Relaxed structures from a DFT study of gaseous NbF4(NHMe); name: tetrafluoro(methylamido)niobium

They can include metastable forms and fragments. An ion may have rearranged or come apart. Learned potentials proposed many of the starting structures.

The neutral form of NbF4(NHMe) (1 C, 4 F, 4 H, 1 N and 1 Nb atoms, singlet), relaxed in ωB97X-D3(BJ):
11
pbc="F F F"
Nb -0.862 0.455 1.042
F -2.154 1.71 0.576
F -2.15 -0.91 1.107
F 0.508 1.717 0.83
F -0.329 0.106 2.791
C 1.152 -0.321 -1.186
N -0.034 -0.562 -0.371
H 1.894 -1.109 -1.028
H 0.888 -0.293 -2.247
H 1.595 0.634 -0.912
H -0.509 -1.426 -0.602

The cation of NbF4(NHMe) (1 C, 4 F, 4 H, 1 N and 1 Nb atoms, charge +1, doublet), relaxed in ωB97X-D3(BJ):
11
pbc="F F F"
Nb -0.91 1.317 0.254
F -2.266 0.8 -0.831
F 0.594 1.994 -0.486
F -0.701 0.52 1.865
F -1.657 2.868 0.82
C 1.148 -1.27 -0.052
N -0.058 -0.646 -0.49
H 1.658 -0.681 0.708
H 0.914 -2.272 0.34
H 1.808 -1.439 -0.915
H -0.531 -1.192 -1.213

The anion of NbF4(NHMe) (1 C, 4 F, 4 H, 1 N and 1 Nb atoms, charge -1, doublet), relaxed in ωB97X-D3(BJ):
11
pbc="F F F"
Nb -0.866 0.474 1.054
F -2.175 1.721 0.411
F -2.266 -0.946 1.191
F 0.544 1.885 0.906
F -0.215 0.015 2.8
C 1.138 -0.333 -1.178
N -0.046 -0.597 -0.385
H 1.906 -1.111 -1.055
H 0.913 -0.259 -2.253
H 1.57 0.618 -0.861
H -0.503 -1.467 -0.63

The neutral form of NbF3(NHMe) (1 C, 3 F, 4 H, 1 N and 1 Nb atoms, doublet), relaxed in ωB97X-D3(BJ):
10
pbc="F F F"
Nb 1.019 1.078 0.169
F 1.064 2.928 -0.197
F 1.074 0.92 2.048
F 2.219 0.289 -1.054
C -0.798 -1.227 -0.057
N -0.645 0.208 -0.274
H 0.129 -1.64 0.361
H -0.994 -1.759 -0.993
H -1.598 -1.445 0.657
H -1.47 0.647 -0.661

The cation of NbF3(NHMe) (1 C, 3 F, 4 H, 1 N and 1 Nb atoms, charge +1, singlet), relaxed in ωB97X-D3(BJ):
10
pbc="F F F"
Nb 0.95 1.101 0.136
F 0.791 2.858 -0.241
F 1.288 0.738 1.882
F 2.228 0.228 -0.811
C -0.759 -1.2 -0.061
N -0.666 0.263 -0.267
H 0.197 -1.59 0.305
H -0.988 -1.687 -1.009
H -1.527 -1.415 0.683
H -1.514 0.704 -0.617

The anion of NbF3(NHMe) (1 C, 3 F, 4 H, 1 N and 1 Nb atoms, charge -1, singlet), relaxed in ωB97X-D3(BJ):
10
pbc="F F F"
Nb 0.997 1.237 -0.272
F 2.231 2.734 -0.065
F 1.308 0.621 1.523
F 0.588 1.686 -2.101
C -0.881 -1.23 0.478
N -0.366 -0.246 -0.446
H -0.344 -1.147 1.425
H -0.75 -2.261 0.111
H -1.952 -1.091 0.69
H -0.831 -0.303 -1.344
